Relaxed structures: P63/mmc Ti3Al(0001) on Amm2 BaTiO3(100)

3 cells of Ti3Al(0001) on 5 of BaTiO3(100), with [11-20] along [010]; the film is strained by −1.3% and −4.7% in the plane and +1.6% along its normal. The learned potential PET-MAD placed the film on the substrate, for up to three pairs of terminations. DFT then relaxed up to 6 Å on each side of the interface, with the rest of the substrate held and the rest of the film rigid, and the same atoms of each slab alone.

The interface (15 Al, 25 Ba, 75 O and 70 Ti atoms), relaxed in r2SCAN+rVV10:
185
Lattice="-4.0028 4.0134 0 -12.0613 -8.0268 0 0 0 43.2" pbc="T T F"
O -14.007 -5.962 6.841
O -9.994 -5.962 6.841
O -9.983 -1.949 6.841
O -5.97 -1.949 6.841
O -5.959 2.065 6.841
Ba -12.046 -4.016 6.888
Ba -8.033 -4.016 6.888
Ba -8.022 -0.002 6.888
Ba -4.009 -0.002 6.888
Ba -3.998 4.011 6.888
Ti -10.077 -6.054 8.733
O -11.99 -5.98 8.747
O -14.016 -3.945 8.747
O -10.003 -3.945 8.747
O -5.99 -3.945 8.747
O -11.98 -1.967 8.747
Ti -10.067 -2.04 8.733
O -7.966 -1.967 8.747
Ti -6.053 -2.04 8.733
O -3.953 -1.967 8.747
O -5.979 0.068 8.747
O -1.966 0.068 8.747
Ti -6.043 1.973 8.733
O -3.943 2.046 8.747
Ti -2.029 1.973 8.733
O -14.008 -5.965 10.776
O -9.995 -5.965 10.776
Ba -16.058 -4.01 10.784
Ba -12.045 -4.01 10.784
Ba -8.031 -4.01 10.784
O -9.984 -1.951 10.776
O -5.971 -1.951 10.776
Ba -8.021 0.003 10.784
Ba -4.007 0.003 10.784
O -5.96 2.062 10.776
Ti -10.091 -6.062 12.746
O -11.975 -5.971 12.746
O -14.009 -3.932 12.746
O -9.995 -3.932 12.746
O -5.982 -3.932 12.746
O -11.964 -1.958 12.746
Ti -10.08 -2.048 12.746
O -7.951 -1.958 12.746
Ti -6.067 -2.048 12.746
O -3.937 -1.958 12.746
O -5.971 0.081 12.746
O -1.958 0.081 12.746
Ti -6.056 1.965 12.746
Ti -2.043 1.965 12.746
O -3.927 2.055 12.746
Ba -12.056 -8.021 14.732
O -14.008 -5.965 14.732
O -9.994 -5.965 14.732
Ba -12.045 -4.008 14.732
Ba -8.032 -4.008 14.732
O -9.984 -1.952 14.732
O -5.97 -1.952 14.732
Ba -8.021 0.005 14.732
Ba -4.008 0.005 14.732
O -5.96 2.062 14.732
Ti -10.091 -6.062 16.718
O -11.975 -5.971 16.718
O -14.009 -3.932 16.718
O -9.995 -3.932 16.718
O -5.982 -3.932 16.718
O -11.964 -1.958 16.718
Ti -10.08 -2.048 16.718
O -7.951 -1.958 16.718
Ti -6.067 -2.048 16.718
O -3.937 -1.958 16.718
O -5.971 0.081 16.718
O -1.958 0.081 16.718
Ti -6.056 1.965 16.718
Ti -2.043 1.965 16.718
O -3.927 2.055 16.718
Ba -12.056 -8.021 18.703
O -14.008 -5.965 18.703
O -9.994 -5.965 18.703
Ba -12.045 -4.008 18.703
Ba -8.032 -4.008 18.703
O -9.984 -1.952 18.703
O -5.97 -1.952 18.703
Ba -8.021 0.005 18.703
Ba -4.008 0.005 18.703
O -5.96 2.062 18.703
Ti -10.047 -5.966 20.618
Ti -10.044 -1.982 20.634
Ti -5.984 2.011 20.62
Ti -14.06 -5.993 20.692
O -12.008 -5.969 20.723
O -14.049 -3.967 20.719
O -10.024 -3.975 20.66
O -5.991 -3.971 20.736
O -11.988 -1.952 20.655
O -7.98 -1.964 20.742
Ti -5.991 -1.981 20.667
O -3.97 -1.982 20.722
O -5.977 0.05 20.733
O -1.987 0.019 20.731
O -4.004 2.019 20.719
Ba -12.074 -3.926 22.544
Ba -12.056 -7.983 22.578
Ba -8.038 -3.958 22.565
Ba -8.02 0.005 22.612
Ba -3.931 -0.018 22.638
O -9.85 -5.9 22.694
O -10.062 -2.083 22.716
O -5.921 -1.933 22.745
O -2.03 2.021 22.695
O -6.042 2.006 22.867
O -12 -5.852 24.362
Ti -10.24 -5.871 24.548
O -6.134 -4.045 24.611
Ti -10.044 -1.942 24.647
Ti -13.969 -5.751 24.71
Ti -6.266 -2.146 24.652
Ti -5.748 1.716 24.721
O -3.948 2.375 24.671
O -13.985 -3.802 24.761
O -8.103 -1.942 24.84
O -5.928 -0.165 25.012
O -9.844 -4.022 25.067
O -11.898 -2.129 25.435
O -3.455 -1.791 25.474
O -1.667 0.573 25.687
Ti -3.909 3.573 26.391
Ti -13.42 -3.593 26.727
Ti -8.752 -4.812 26.801
Ti -5.042 -1.351 26.836
Ti -8.133 -2.047 26.909
Al -9.962 0.036 26.876
Ti -7.186 0.561 26.866
Ti -10.695 -2.908 26.96
Ti -2.461 -0.848 27.034
Al -11.335 -5.664 27.185
Al -4.583 1.223 27.316
Ti -1.905 1.822 27.293
Ti -11.131 -1.18 29.208
Al -14.467 -4.539 29.303
Ti -11.819 -4.006 29.265
Al -9.136 -3.217 29.258
Ti -6.461 -2.541 29.289
Al -3.765 -1.905 29.264
Ti -8.549 -0.496 29.268
Ti -5.866 0.083 29.339
Ti -12.454 -6.654 29.388
Ti -9.733 -5.877 29.353
Ti -3.148 0.733 29.418
Ti -5.046 2.771 29.357
Al -11.353 -5.446 31.647
Ti -8.675 -4.722 31.649
Ti -13.349 -3.434 31.648
Ti -10.632 -2.769 31.65
Ti -7.995 -2.096 31.648
Ti -5.277 -1.432 31.65
Ti -2.64 -0.759 31.648
Al -10.001 -0.095 31.647
Ti -7.323 0.629 31.649
Al -4.646 1.243 31.647
Ti -1.969 1.967 31.649
Ti -3.925 3.92 31.65
Ti -12.5 -6.591 34.021
Ti -9.849 -5.899 34.011
Al -14.479 -4.561 33.971
Ti -11.8 -3.942 34.01
Al -9.124 -3.223 33.971
Ti -6.446 -2.604 34.01
Al -3.77 -1.885 33.971
Ti -11.148 -1.24 34.021
Ti -8.497 -0.547 34.011
Ti -5.793 0.098 34.021
Ti -3.143 0.791 34.011
Ti -5.094 2.747 34.01
Ti -14.048 -6.02 36.297
Ti -8.693 -4.682 36.297
Ti -15.94 -4.12 36.289
Ti -13.385 -3.459 36.277
Ti -10.585 -2.782 36.289
Ti -8.03 -2.122 36.277
Ti -5.23 -1.444 36.289
Ti -2.675 -0.784 36.277
Ti -7.342 0.669 36.297
Al -11.352 -5.439 36.388
Al -10.001 -0.088 36.388
Al -4.646 1.25 36.388

The strained slab of P63/mmc Ti3Al(0001) alone (15 Al and 45 Ti atoms), relaxed in r2SCAN+rVV10:
60
Lattice="-4.0028 4.0134 0 -12.0613 -8.0268 0 0 0 23.04" pbc="T T F"
Al -11.172 -5.488 6.782
Al -9.821 -0.137 6.783
Al -4.466 1.201 6.782
Ti -13.872 -6.083 6.863
Ti -8.517 -4.745 6.862
Ti -15.778 -4.172 6.864
Ti -13.15 -3.458 6.944
Ti -10.424 -2.834 6.864
Ti -7.796 -2.121 6.943
Ti -5.069 -1.496 6.864
Ti -2.442 -0.783 6.944
Ti -7.165 0.606 6.862
Ti -12.332 -6.643 9.137
Ti -10.98 -1.292 9.137
Ti -5.625 0.046 9.137
Ti -9.688 -5.936 9.155
Al -14.305 -4.608 9.184
Ti -11.617 -4.005 9.154
Al -8.95 -3.27 9.184
Ti -6.262 -2.667 9.155
Al -3.595 -1.932 9.184
Ti -8.336 -0.585 9.155
Ti -2.982 0.753 9.155
Ti -4.91 2.685 9.154
Ti -13.855 -6.111 11.52
Al -11.178 -5.497 11.518
Ti -8.5 -4.773 11.52
Ti -15.812 -4.158 11.521
Ti -13.174 -3.485 11.519
Ti -10.457 -2.82 11.521
Ti -7.82 -2.147 11.519
Ti -5.102 -1.482 11.521
Ti -2.465 -0.809 11.519
Al -9.826 -0.145 11.518
Ti -7.149 0.578 11.52
Al -4.472 1.193 11.518
Al -14.304 -4.612 13.842
Al -8.95 -3.274 13.842
Al -3.595 -1.936 13.842
Ti -12.325 -6.642 13.892
Ti -9.674 -5.949 13.882
Ti -11.626 -3.993 13.881
Ti -6.271 -2.655 13.881
Ti -10.973 -1.291 13.892
Ti -8.322 -0.598 13.882
Ti -5.618 0.047 13.892
Ti -2.968 0.74 13.882
Ti -4.919 2.696 13.881
Ti -13.21 -3.51 16.148
Ti -7.855 -2.172 16.148
Ti -2.5 -0.834 16.148
Ti -13.873 -6.07 16.167
Ti -8.519 -4.732 16.167
Ti -15.765 -4.17 16.16
Ti -10.41 -2.833 16.16
Ti -5.055 -1.495 16.16
Ti -7.167 0.619 16.167
Al -11.178 -5.49 16.259
Al -9.826 -0.139 16.259
Al -4.471 1.199 16.259
